Relaxed structures from a DFT study of Re on Mo's site in free-standing monolayer MoSSe (Janus 2H)

They can include metastable forms and reference structures, such as a clean host or a free molecule. Learned potentials proposed many of the starting structures, and made any amorphous part.

A slab (Mo35ReS36Se36, charge +2, net moment 1 μB), relaxed in r2SCAN+rVV10:
108
Lattice="19.4219 0 0 -9.7109 16.8198 0 0 0 19" pbc="T T F"
Se 0 1.854 7.901
Se 3.24 1.87 7.888
Se 6.474 1.869 7.893
Se 9.711 1.869 7.896
Se 12.947 1.87 7.894
Se 16.181 1.872 7.889
Se -1.618 4.667 7.894
Se 1.617 4.667 7.893
Se 4.856 4.672 7.893
Se 8.092 4.672 7.896
Se 11.329 4.672 7.896
Se 14.565 4.672 7.894
Se -3.238 7.472 7.9
Se -0.001 7.472 7.9
Se 3.237 7.473 7.899
Se 6.474 7.475 7.897
Se 9.71 7.475 7.896
Se 12.947 7.475 7.897
Se -4.858 10.279 7.9
Se -1.619 10.278 7.904
Se 1.62 10.278 7.903
Se 4.859 10.279 7.899
Se 8.093 10.277 7.895
Se 11.328 10.277 7.895
Se -6.478 13.084 7.894
Se -3.239 13.082 7.9
Se 0 13.083 7.903
Se 3.24 13.083 7.9
Se 6.479 13.085 7.893
Se 9.712 13.077 7.889
Se -8.105 15.891 7.901
Se -4.86 15.885 7.892
Se -1.62 15.886 7.899
Se 1.621 15.887 7.899
Se 4.861 15.887 7.893
Se 8.107 15.894 7.902
Re 0.001 0 9.581
Mo 3.229 0.004 9.584
Mo 6.466 0.003 9.587
Mo 9.711 0.003 9.591
Mo 12.956 0.004 9.587
Mo 16.195 0.005 9.584
Mo 1.618 2.793 9.584
Mo 4.855 2.803 9.585
Mo 8.091 2.804 9.588
Mo 11.329 2.803 9.588
Mo 14.567 2.803 9.586
Mo 17.804 2.792 9.584
Mo 0 5.597 9.588
Mo 3.236 5.597 9.587
Mo 6.473 5.605 9.588
Mo 9.71 5.606 9.589
Mo 12.947 5.605 9.589
Mo 16.184 5.598 9.589
Mo -1.621 8.404 9.594
Mo 1.619 8.404 9.593
Mo 4.859 8.408 9.591
Mo 8.093 8.41 9.589
Mo 11.327 8.409 9.589
Mo 14.563 8.407 9.591
Mo -3.242 11.213 9.594
Mo 0.001 11.213 9.596
Mo 3.243 11.215 9.593
Mo 6.481 11.218 9.588
Mo 9.711 11.213 9.587
Mo 12.94 11.217 9.589
Mo -4.863 14.02 9.588
Mo -1.622 14.02 9.593
Mo 1.623 14.019 9.593
Mo 4.865 14.022 9.587
Mo 8.103 14.022 9.584
Mo 11.321 14.021 9.585
S 0 1.841 11.096
S 3.238 1.869 11.11
S 6.471 1.87 11.107
S 9.71 1.871 11.107
S 12.95 1.871 11.108
S 16.184 1.869 11.11
S -1.617 4.66 11.107
S 1.617 4.659 11.107
S 4.855 4.668 11.108
S 8.091 4.671 11.106
S 11.329 4.671 11.107
S 14.565 4.669 11.109
S -3.24 7.467 11.108
S 0 7.465 11.108
S 3.239 7.467 11.107
S 6.476 7.473 11.107
S 9.71 7.475 11.107
S 12.944 7.473 11.108
S -4.864 10.279 11.108
S -1.622 10.276 11.109
S 1.623 10.276 11.109
S 4.863 10.28 11.108
S 8.095 10.28 11.108
S 11.326 10.279 11.109
S -6.483 13.089 11.108
S -3.245 13.086 11.108
S 0.001 13.086 11.109
S 3.247 13.087 11.108
S 6.485 13.09 11.107
S 9.711 13.081 11.112
S -8.114 15.898 11.095
S -4.866 15.889 11.107
S -1.623 15.891 11.107
S 1.624 15.891 11.107
S 4.868 15.891 11.107
S 8.118 15.9 11.095

A slab (Mo35ReS36Se36, charge +1), relaxed in r2SCAN+rVV10:
108
Lattice="19.4219 0 0 -9.7109 16.8198 0 0 0 19" pbc="T T F"
Se 0 1.854 7.904
Se 3.242 1.871 7.889
Se 6.476 1.87 7.89
Se 9.711 1.869 7.89
Se 12.946 1.87 7.89
Se 16.18 1.871 7.889
Se -1.618 4.667 7.892
Se 1.618 4.667 7.892
Se 4.858 4.672 7.89
Se 8.094 4.672 7.89
Se 11.329 4.672 7.89
Se 14.564 4.672 7.89
Se -3.238 7.473 7.892
Se 0 7.472 7.892
Se 3.238 7.473 7.892
Se 6.475 7.475 7.89
Se 9.711 7.474 7.89
Se 12.947 7.475 7.89
Se -4.858 10.279 7.892
Se -1.619 10.278 7.893
Se 1.62 10.278 7.893
Se 4.858 10.279 7.892
Se 8.093 10.276 7.89
Se 11.329 10.276 7.89
Se -6.477 13.084 7.891
Se -3.239 13.083 7.892
Se 0 13.083 7.893
Se 3.239 13.083 7.892
Se 6.478 13.084 7.892
Se 9.711 13.076 7.889
Se -8.105 15.892 7.904
Se -4.859 15.887 7.891
Se -1.62 15.887 7.892
Se 1.62 15.887 7.892
Se 4.86 15.887 7.891
Se 8.105 15.892 7.904
Re 0 0 9.583
Mo 3.23 0.005 9.584
Mo 6.469 0.003 9.583
Mo 9.711 0.003 9.583
Mo 12.953 0.003 9.583
Mo 16.192 0.004 9.584
Mo 1.619 2.794 9.584
Mo 4.857 2.804 9.583
Mo 8.093 2.804 9.582
Mo 11.329 2.804 9.582
Mo 14.565 2.804 9.583
Mo 17.803 2.794 9.584
Mo 0 5.599 9.583
Mo 3.238 5.6 9.583
Mo 6.475 5.606 9.582
Mo 9.711 5.606 9.582
Mo 12.947 5.606 9.582
Mo 16.184 5.6 9.583
Mo -1.619 8.406 9.583
Mo 1.62 8.406 9.583
Mo 4.858 8.408 9.583
Mo 8.094 8.409 9.582
Mo 11.329 8.409 9.582
Mo 14.564 8.408 9.583
Mo -3.24 11.214 9.583
Mo 0 11.213 9.583
Mo 3.24 11.214 9.583
Mo 6.48 11.215 9.583
Mo 9.711 11.211 9.583
Mo 12.943 11.215 9.583
Mo -4.861 14.02 9.583
Mo -1.621 14.019 9.583
Mo 1.621 14.018 9.583
Mo 4.862 14.02 9.583
Mo 8.101 14.02 9.584
Mo 11.321 14.02 9.584
S 0 1.843 11.097
S 3.241 1.871 11.111
S 6.476 1.871 11.107
S 9.711 1.87 11.107
S 12.947 1.871 11.107
S 16.181 1.871 11.111
S -1.618 4.664 11.106
S 1.618 4.664 11.106
S 4.859 4.672 11.107
S 8.094 4.672 11.106
S 11.329 4.672 11.106
S 14.564 4.672 11.107
S -3.238 7.471 11.105
S 0 7.471 11.105
S 3.239 7.471 11.105
S 6.476 7.474 11.106
S 9.711 7.474 11.106
S 12.947 7.474 11.106
S -4.859 10.279 11.105
S -1.62 10.277 11.105
S 1.62 10.277 11.105
S 4.86 10.279 11.105
S 8.094 10.276 11.107
S 11.328 10.276 11.107
S -6.48 13.086 11.106
S -3.241 13.084 11.105
S 0 13.084 11.106
S 3.241 13.084 11.105
S 6.481 13.086 11.106
S 9.711 13.077 11.111
S -8.114 15.897 11.096
S -4.862 15.888 11.106
S -1.621 15.888 11.105
S 1.621 15.888 11.105
S 4.862 15.888 11.106
S 8.114 15.897 11.096

A slab (Mo35ReS36Se36, net moment 1 μB), relaxed in r2SCAN+rVV10:
108
Lattice="19.4219 0 0 -9.7109 16.8198 0 0 0 19" pbc="T T F"
Se 0.019 1.837 7.927
Se 3.256 1.88 7.891
Se 6.482 1.871 7.892
Se 9.714 1.869 7.89
Se 12.948 1.868 7.89
Se 16.183 1.866 7.891
Se -1.613 4.656 7.896
Se 1.62 4.676 7.886
Se 4.862 4.678 7.892
Se 8.096 4.674 7.89
Se 11.332 4.673 7.891
Se 14.568 4.67 7.892
Se -3.237 7.47 7.893
Se -0.002 7.471 7.893
Se 3.237 7.476 7.889
Se 6.476 7.477 7.89
Se 9.713 7.477 7.89
Se 12.949 7.476 7.891
Se -4.86 10.281 7.893
Se -1.622 10.276 7.89
Se 1.615 10.276 7.889
Se 4.852 10.276 7.888
Se 8.092 10.279 7.89
Se 11.328 10.281 7.893
Se -6.485 13.095 7.895
Se -3.241 13.081 7.893
Se -0.003 13.079 7.889
Se 3.231 13.078 7.887
Se 6.466 13.075 7.889
Se 9.708 13.082 7.891
Se -8.111 15.918 7.928
Se -4.85 15.884 7.884
Se -1.617 15.884 7.889
Se 1.615 15.883 7.888
Se 4.846 15.881 7.888
Se 8.074 15.875 7.888
Mo 3.282 0.026 9.589
Mo 9.713 -0.001 9.58
Mo 1.663 2.826 9.589
Mo 4.869 2.811 9.585
Mo 8.099 2.806 9.581
Mo 11.332 2.804 9.58
Mo 14.567 2.799 9.582
Mo 17.8 2.788 9.587
Mo 0.004 5.6 9.583
Mo 3.234 5.611 9.58
Mo 6.479 5.611 9.581
Mo 9.713 5.608 9.581
Mo 12.95 5.607 9.582
Mo 16.188 5.598 9.583
Mo -1.62 8.408 9.582
Mo 1.618 8.409 9.58
Mo 4.855 8.411 9.58
Mo 8.095 8.411 9.581
Mo 11.33 8.411 9.582
Mo 14.564 8.408 9.583
Mo -6.479 11.219 9.582
Mo -3.239 11.211 9.581
Mo -0.004 11.211 9.58
Mo 3.235 11.211 9.578
Mo 6.469 11.21 9.58
Mo 9.708 11.215 9.583
Mo -4.859 14.023 9.583
Mo -1.619 14.016 9.58
Mo 1.616 14.014 9.578
Mo 4.849 14.013 9.578
Mo 8.081 14.011 9.582
Mo 11.315 14.021 9.586
Mo -3.234 16.814 9.58
Mo 3.232 16.816 9.58
Mo 6.463 16.812 9.581
Re 9.634 16.776 9.596
S 0.017 1.83 11.077
S 3.259 1.881 11.116
S 6.486 1.868 11.102
S 9.714 1.869 11.103
S 12.946 1.866 11.103
S 16.18 1.862 11.108
S -1.614 4.658 11.105
S 1.624 4.681 11.113
S 4.861 4.682 11.103
S 8.096 4.674 11.103
S 11.331 4.672 11.104
S 14.567 4.669 11.104
S -3.237 7.47 11.103
S -0.001 7.473 11.102
S 3.237 7.478 11.103
S 6.476 7.478 11.103
S 9.712 7.477 11.104
S 12.948 7.475 11.105
S -4.86 10.281 11.103
S -1.621 10.277 11.104
S 1.616 10.277 11.102
S 4.852 10.278 11.103
S 8.09 10.278 11.104
S 11.328 10.28 11.104
S -6.483 13.093 11.104
S -3.239 13.082 11.101
S -0.002 13.08 11.102
S 3.232 13.079 11.101
S 6.465 13.076 11.103
S 9.703 13.082 11.108
S -8.116 15.92 11.075
S -4.844 15.884 11.114
S -1.615 15.883 11.103
S 1.616 15.882 11.102
S 4.845 15.88 11.103
S 8.068 15.871 11.114

A slab (Mo35ReS36Se36, net moment 1 μB), relaxed in HSE06:
108
Lattice="19.289 0 0 -9.6445 16.7047 0 0 0 19" pbc="T T F"
Se 0.028 1.814 7.939
Se 3.242 1.872 7.899
Se 6.444 1.86 7.898
Se 9.651 1.857 7.896
Se 12.862 1.854 7.896
Se 16.078 1.85 7.9
Se -1.598 4.619 7.903
Se 1.613 4.644 7.889
Se 4.834 4.65 7.897
Se 8.045 4.645 7.897
Se 11.258 4.642 7.898
Se 14.472 4.636 7.901
Se -3.214 7.417 7.901
Se -0.002 7.417 7.901
Se 3.215 7.426 7.895
Se 6.434 7.429 7.896
Se 9.649 7.428 7.897
Se 12.862 7.426 7.899
Se -4.828 10.213 7.901
Se -1.613 10.205 7.898
Se 1.601 10.204 7.895
Se 4.817 10.205 7.894
Se 8.037 10.211 7.896
Se 11.251 10.215 7.901
Se -6.443 13.012 7.902
Se -3.222 12.994 7.901
Se -0.006 12.989 7.895
Se 3.204 12.986 7.892
Se 6.415 12.981 7.894
Se 9.642 12.999 7.899
Se -8.06 15.824 7.941
Se -4.815 15.779 7.889
Se -1.605 15.776 7.895
Se 1.602 15.774 7.894
Se 4.805 15.77 7.895
Se 7.993 15.752 7.874
Mo 3.272 0.036 9.589
Mo 9.646 -0.001 9.578
Mo 1.667 2.813 9.589
Mo 4.845 2.797 9.584
Mo 8.049 2.788 9.579
Mo 11.258 2.784 9.579
Mo 14.469 2.777 9.581
Mo 17.685 2.766 9.586
Mo -3.208 5.558 9.582
Mo 0.006 5.558 9.582
Mo 3.216 5.575 9.579
Mo 6.439 5.576 9.579
Mo 9.651 5.572 9.58
Mo 12.864 5.569 9.581
Mo -1.609 8.349 9.581
Mo -4.823 8.352 9.582
Mo 1.607 8.351 9.579
Mo 4.822 8.354 9.578
Mo 8.04 8.357 9.579
Mo 11.255 8.356 9.581
Mo -6.435 11.148 9.582
Mo -3.218 11.136 9.581
Mo -0.005 11.133 9.579
Mo 3.209 11.133 9.577
Mo 6.423 11.131 9.578
Mo 9.639 11.142 9.581
Mo -4.827 13.931 9.583
Mo -1.609 13.921 9.579
Mo 1.602 13.917 9.577
Mo 4.809 13.913 9.576
Mo 8.014 13.918 9.579
Mo 11.238 13.933 9.586
Re 9.521 16.635 9.594
Mo -3.207 16.701 9.579
Mo 3.207 16.702 9.579
Mo 6.416 16.686 9.58
S 0.026 1.806 11.063
S 16.073 1.845 11.098
S 3.249 1.876 11.109
S 6.448 1.857 11.095
S 9.652 1.856 11.095
S 12.86 1.852 11.097
S -1.598 4.622 11.098
S 8.045 4.645 11.095
S 11.257 4.641 11.096
S 14.471 4.635 11.096
S 1.618 4.652 11.109
S 4.833 4.655 11.095
S -3.214 7.418 11.096
S 0 7.42 11.094
S 3.216 7.428 11.095
S 6.433 7.43 11.094
S 9.648 7.428 11.095
S 12.861 7.425 11.097
S -4.827 10.212 11.096
S -1.611 10.206 11.096
S 1.603 10.206 11.094
S 4.816 10.206 11.094
S 8.034 10.211 11.096
S 11.249 10.215 11.096
S -6.441 13.01 11.098
S -3.218 12.995 11.094
S -0.004 12.99 11.094
S 3.205 12.987 11.094
S 6.413 12.982 11.094
S 9.634 12.997 11.098
S 7.984 15.746 11.126
S -8.068 15.826 11.062
S -4.805 15.779 11.11
S -1.603 15.776 11.096
S 1.603 15.772 11.094
S 4.805 15.767 11.094

A slab (Mo35ReS36Se36, charge -1), relaxed in r2SCAN+rVV10:
108
Lattice="19.4219 0 0 -9.7109 16.8198 0 0 0 19" pbc="T T F"
Se -8.02 15.845 7.824
Se 3.224 1.858 7.897
Se 6.468 1.863 7.897
Se 9.703 1.869 7.9
Se 12.93 1.875 7.9
Se 16.144 1.893 7.901
Se 1.605 4.637 7.906
Se -1.624 4.684 7.88
Se 4.846 4.662 7.904
Se 8.084 4.673 7.901
Se 11.321 4.677 7.901
Se 14.553 4.685 7.901
Se -3.235 7.478 7.898
Se 0.005 7.465 7.906
Se 3.236 7.464 7.903
Se 6.471 7.477 7.901
Se 9.706 7.482 7.901
Se 12.944 7.482 7.9
Se -4.845 10.275 7.893
Se -1.607 10.272 7.896
Se 1.628 10.273 7.899
Se 4.865 10.285 7.902
Se 8.097 10.292 7.902
Se 11.333 10.287 7.897
Se -6.453 13.069 7.891
Se -3.219 13.071 7.888
Se 0.011 13.075 7.895
Se 3.249 13.083 7.904
Se 6.498 13.112 7.903
Se 9.715 13.099 7.895
Se -4.833 15.875 7.891
Se -1.61 15.879 7.893
Se 1.616 15.883 7.896
Se 4.843 15.885 7.878
Se -0.054 1.805 7.962
Se 8.122 15.965 7.961
Mo 16.085 0.053 9.599
Mo 1.606 2.774 9.596
Mo 4.847 2.787 9.589
Mo 8.083 2.802 9.588
Mo 11.314 2.807 9.589
Mo 14.537 2.82 9.598
Mo 17.708 2.863 9.6
Mo -3.228 5.619 9.589
Mo -0.01 5.592 9.593
Mo 3.228 5.59 9.591
Mo 6.466 5.606 9.59
Mo 9.704 5.611 9.59
Mo 12.937 5.618 9.59
Mo -4.852 8.416 9.588
Mo -1.615 8.409 9.588
Mo 1.623 8.407 9.591
Mo 4.858 8.409 9.591
Mo 8.089 8.417 9.59
Mo 11.327 8.419 9.588
Mo -6.459 11.208 9.585
Mo -3.226 11.209 9.584
Mo 0.01 11.208 9.587
Mo 3.242 11.211 9.589
Mo 6.484 11.229 9.589
Mo 9.721 11.229 9.587
Mo -8.053 14.034 9.58
Mo -4.832 14.003 9.579
Mo -1.609 14.01 9.583
Mo 1.621 14.014 9.586
Mo 4.863 14.033 9.59
Mo 8.112 14.043 9.594
Re -9.499 16.698 9.597
Mo -6.469 16.778 9.581
Mo -3.225 16.809 9.586
Mo -0.003 16.814 9.587
Mo 3.23 16.806 9.587
S -0.051 1.785 11.045
S 8.139 15.971 11.044
S 3.231 1.842 11.108
S 6.469 1.859 11.11
S 9.701 1.866 11.109
S 12.923 1.865 11.108
S 16.136 1.896 11.131
S 1.605 4.642 11.114
S -1.629 4.695 11.136
S 4.847 4.659 11.11
S 8.085 4.672 11.111
S 11.322 4.677 11.111
S 14.558 4.695 11.109
S -3.236 7.483 11.112
S 0.002 7.469 11.108
S 3.236 7.466 11.111
S 6.472 7.477 11.113
S 9.708 7.483 11.11
S 12.945 7.486 11.11
S -4.844 10.278 11.109
S -1.61 10.276 11.109
S 1.626 10.275 11.112
S 4.865 10.286 11.11
S 8.1 10.294 11.108
S 11.335 10.288 11.109
S -6.45 13.073 11.103
S -3.221 13.073 11.107
S 0.007 13.077 11.108
S 3.244 13.084 11.106
S 6.493 13.11 11.111
S 9.731 13.101 11.106
S -4.835 15.869 11.103
S -1.612 15.876 11.109
S 1.613 15.881 11.111
S 4.83 15.883 11.134
S -8.008 15.837 11.176

A slab (Mo35ReS36Se36, charge -1, net moment 2 μB), relaxed in r2SCAN+rVV10:
108
Lattice="19.4219 0 0 -9.7109 16.8198 0 0 0 19" pbc="T T F"
Se -0.002 1.85 7.921
Se 3.245 1.868 7.894
Se 6.477 1.865 7.894
Se 9.711 1.865 7.892
Se 12.945 1.865 7.894
Se 16.177 1.87 7.894
Se -1.618 4.669 7.894
Se 1.618 4.665 7.896
Se 4.858 4.67 7.894
Se 8.094 4.669 7.892
Se 11.329 4.669 7.892
Se 14.565 4.671 7.894
Se -3.237 7.473 7.892
Se 0.001 7.472 7.893
Se 3.238 7.471 7.893
Se 6.475 7.471 7.892
Se 9.711 7.471 7.892
Se 12.948 7.472 7.892
Se -4.855 10.275 7.892
Se -1.618 10.275 7.891
Se 1.619 10.275 7.891
Se 4.857 10.275 7.893
Se 8.092 10.273 7.894
Se 11.33 10.273 7.894
Se -6.473 13.078 7.895
Se -3.236 13.078 7.892
Se 0 13.078 7.891
Se 3.237 13.077 7.893
Se 6.476 13.081 7.896
Se 9.712 13.071 7.895
Se -8.104 15.889 7.922
Se -4.855 15.881 7.895
Se -1.618 15.881 7.892
Se 1.618 15.881 7.892
Se 4.856 15.88 7.894
Se 8.107 15.893 7.924
Mo 3.25 0.007 9.588
Mo 16.168 0.009 9.588
Mo 1.634 2.8 9.588
Mo 4.859 2.802 9.583
Mo 8.095 2.8 9.581
Mo 11.327 2.801 9.58
Mo 14.561 2.802 9.582
Mo 17.785 2.807 9.588
Mo -3.235 5.605 9.581
Mo -0.001 5.604 9.582
Mo 3.238 5.602 9.582
Mo 6.476 5.604 9.581
Mo 9.712 5.603 9.58
Mo 12.946 5.604 9.581
Mo -1.617 8.407 9.58
Mo 1.618 8.407 9.58
Mo 4.857 8.405 9.58
Mo 8.093 8.404 9.581
Mo 11.33 8.404 9.581
Mo 14.566 8.406 9.579
Mo -6.471 11.209 9.582
Mo -3.236 11.209 9.58
Mo 0.001 11.209 9.578
Mo 3.236 11.209 9.58
Mo 6.475 11.21 9.582
Mo 9.71 11.205 9.583
Mo -4.854 14.011 9.581
Mo -1.618 14.012 9.58
Mo 1.618 14.011 9.58
Mo 4.854 14.013 9.582
Mo 8.099 13.998 9.589
Mo 11.328 13.996 9.588
Re -9.704 16.817 9.597
Mo -3.235 16.815 9.582
Mo 0 16.816 9.579
Mo 3.236 16.814 9.581
S -0.003 1.849 11.087
S 3.248 1.87 11.109
S 6.478 1.865 11.1
S 9.711 1.864 11.1
S 12.943 1.865 11.099
S 16.174 1.872 11.109
S -1.618 4.673 11.103
S 1.618 4.669 11.102
S 4.859 4.671 11.101
S 8.095 4.669 11.1
S 11.328 4.669 11.1
S 14.564 4.672 11.099
S -3.237 7.474 11.099
S 0 7.473 11.099
S 3.238 7.472 11.099
S 6.474 7.472 11.1
S 9.711 7.47 11.1
S 12.949 7.472 11.1
S -4.853 10.274 11.099
S -1.617 10.276 11.099
S 1.618 10.275 11.099
S 4.855 10.274 11.099
S 8.092 10.271 11.101
S 11.331 10.272 11.1
S -6.469 13.076 11.103
S -3.235 13.077 11.099
S 0 13.077 11.099
S 3.235 13.077 11.099
S 6.473 13.079 11.103
S 9.713 13.067 11.109
S -8.104 15.888 11.088
S -4.851 15.879 11.103
S -1.616 15.881 11.099
S 1.616 15.881 11.099
S 4.851 15.879 11.104
S 8.108 15.894 11.086

A slab (Mo35ReS36Se36, charge -1), relaxed in HSE06:
108
Lattice="19.289 0 0 -9.6445 16.7047 0 0 0 19" pbc="T T F"
Se -7.945 15.723 7.819
Se 3.198 1.84 7.906
Se 6.421 1.85 7.901
Se 9.631 1.858 7.902
Se 12.832 1.864 7.904
Se 16.021 1.887 7.908
Se 1.589 4.599 7.911
Se 4.808 4.628 7.911
Se 8.024 4.643 7.906
Se 11.237 4.649 7.905
Se -1.619 4.652 7.883
Se 14.446 4.66 7.904
Se -3.215 7.429 7.899
Se 0.005 7.41 7.909
Se 3.213 7.411 7.909
Se 6.424 7.427 7.908
Se 9.635 7.434 7.906
Se 12.851 7.435 7.902
Se -4.81 10.203 7.896
Se -1.593 10.2 7.898
Se 1.619 10.202 7.903
Se 4.833 10.217 7.909
Se 8.041 10.227 7.911
Se 11.252 10.219 7.901
Se -6.4 12.972 7.896
Se -3.19 12.978 7.891
Se 0.014 12.984 7.898
Se 3.229 12.996 7.909
Se 6.457 13.03 7.911
Se 9.65 13.015 7.905
Se -4.79 15.761 7.896
Se -1.597 15.769 7.896
Se 1.603 15.774 7.898
Se 4.806 15.781 7.883
Se -0.066 1.78 7.978
Se 8.069 15.871 7.978
Mo 15.964 0.065 9.598
Mo 1.588 2.752 9.594
Mo 4.813 2.764 9.586
Mo 8.023 2.783 9.585
Mo 11.228 2.791 9.585
Mo 14.424 2.809 9.592
Mo 17.57 2.847 9.598
Mo -3.213 5.587 9.583
Mo -0.012 5.551 9.589
Mo 3.199 5.55 9.589
Mo 6.418 5.568 9.588
Mo 9.631 5.576 9.587
Mo 12.842 5.585 9.585
Mo 1.611 8.347 9.587
Mo -4.82 8.358 9.582
Mo -1.605 8.351 9.582
Mo 4.822 8.353 9.589
Mo 8.031 8.362 9.588
Mo 11.246 8.365 9.585
Mo -6.413 11.127 9.582
Mo -3.199 11.13 9.578
Mo 0.011 11.13 9.582
Mo 3.221 11.136 9.587
Mo 6.438 11.159 9.589
Mo 9.657 11.154 9.586
Mo -7.983 13.931 9.579
Mo -4.789 13.902 9.575
Mo -1.594 13.911 9.578
Mo 1.61 13.919 9.582
Mo 4.831 13.94 9.589
Mo 8.056 13.954 9.594
Re -9.396 16.559 9.595
Mo -6.412 16.653 9.579
Mo -3.199 16.695 9.582
Mo -0.003 16.7 9.582
Mo 3.199 16.694 9.583
S -0.064 1.762 11.025
S 8.086 15.879 11.026
S 3.206 1.824 11.096
S 6.423 1.845 11.101
S 9.629 1.854 11.098
S 12.825 1.855 11.097
S 16.01 1.893 11.12
S 1.588 4.606 11.105
S 4.81 4.625 11.1
S 8.025 4.641 11.101
S 11.238 4.648 11.099
S -1.627 4.668 11.127
S 14.451 4.671 11.097
S -3.215 7.435 11.1
S 0.001 7.416 11.097
S 3.212 7.413 11.102
S 6.425 7.427 11.104
S 9.638 7.434 11.101
S 12.854 7.438 11.099
S -4.808 10.206 11.098
S -1.597 10.204 11.098
S 1.614 10.205 11.101
S 4.83 10.217 11.102
S 8.044 10.227 11.099
S 11.258 10.219 11.101
S -6.394 12.976 11.094
S -3.192 12.979 11.097
S 0.01 12.985 11.098
S 3.223 12.996 11.097
S 6.45 13.027 11.105
S 9.668 13.015 11.097
S -4.79 15.754 11.094
S -1.598 15.765 11.098
S 1.598 15.772 11.1
S 4.789 15.78 11.127
S -7.926 15.712 11.181

A slab (Mo35ReS36Se36, charge -2, net moment 1 μB), relaxed in r2SCAN+rVV10:
108
Lattice="19.4219 0 0 -9.7109 16.8198 0 0 0 19" pbc="T T F"
Se -8.019 15.845 7.82
Se 3.225 1.859 7.897
Se 6.469 1.864 7.899
Se 9.704 1.87 7.9
Se 12.931 1.876 7.9
Se 16.148 1.892 7.903
Se 1.604 4.638 7.906
Se -1.623 4.687 7.874
Se 4.847 4.662 7.905
Se 8.085 4.674 7.904
Se 11.321 4.679 7.9
Se 14.553 4.686 7.9
Se -3.235 7.48 7.896
Se 0.006 7.467 7.904
Se 3.237 7.465 7.906
Se 6.472 7.478 7.906
Se 9.707 7.484 7.904
Se 12.945 7.484 7.9
Se -4.845 10.276 7.892
Se -1.607 10.275 7.895
Se 1.629 10.274 7.899
Se 4.866 10.287 7.906
Se 8.098 10.294 7.905
Se 11.333 10.289 7.899
Se -6.454 13.071 7.895
Se -3.219 13.074 7.89
Se 0.011 13.077 7.895
Se 3.249 13.084 7.904
Se 6.498 13.115 7.906
Se 9.716 13.1 7.897
Se -4.834 15.877 7.895
Se -1.61 15.88 7.892
Se 1.617 15.884 7.896
Se 4.843 15.884 7.874
Se -0.053 1.806 7.963
Se 8.122 15.966 7.963
Mo 16.081 0.047 9.597
Mo 1.609 2.774 9.596
Mo 4.848 2.788 9.588
Mo 8.085 2.801 9.589
Mo 11.315 2.811 9.588
Mo 14.54 2.821 9.594
Mo 17.712 2.872 9.597
Mo -3.224 5.618 9.585
Mo -0.015 5.593 9.589
Mo 3.23 5.589 9.592
Mo 6.465 5.605 9.592
Mo 9.707 5.611 9.589
Mo 12.935 5.618 9.588
Mo -4.851 8.418 9.584
Mo -1.615 8.411 9.586
Mo 1.621 8.409 9.59
Mo 4.858 8.41 9.591
Mo 8.091 8.421 9.592
Mo 11.329 8.42 9.589
Mo -6.455 11.207 9.586
Mo -3.228 11.209 9.583
Mo 0.012 11.208 9.584
Mo 3.24 11.214 9.59
Mo 6.487 11.231 9.592
Mo 9.722 11.23 9.588
Mo -8.056 14.041 9.581
Mo -4.832 14.005 9.579
Mo -1.609 14.013 9.583
Mo 1.621 14.016 9.586
Mo 4.861 14.039 9.589
Mo 8.114 14.042 9.596
Re -9.493 16.697 9.595
Mo -6.475 16.778 9.581
Mo -3.221 16.81 9.586
Mo -0.004 16.815 9.585
Mo 3.235 16.805 9.585
S -0.053 1.786 11.039
S 8.14 15.975 11.039
S 3.233 1.843 11.106
S 6.469 1.86 11.108
S 9.703 1.866 11.106
S 12.926 1.866 11.103
S 16.139 1.897 11.122
S 1.602 4.645 11.109
S -1.628 4.699 11.134
S 4.847 4.658 11.108
S 8.087 4.673 11.108
S 11.322 4.678 11.108
S 14.559 4.695 11.103
S -3.236 7.484 11.107
S 0.002 7.47 11.104
S 3.236 7.467 11.108
S 6.472 7.478 11.11
S 9.709 7.483 11.108
S 12.948 7.486 11.106
S -4.842 10.278 11.107
S -1.609 10.278 11.105
S 1.624 10.277 11.109
S 4.864 10.286 11.108
S 8.102 10.296 11.108
S 11.336 10.29 11.108
S -6.45 13.075 11.1
S -3.221 13.075 11.104
S 0.007 13.077 11.105
S 3.245 13.086 11.104
S 6.491 13.113 11.109
S 9.732 13.101 11.106
S -4.836 15.871 11.1
S -1.61 15.877 11.107
S 1.613 15.883 11.107
S 4.83 15.882 11.134
S -8.01 15.839 11.18
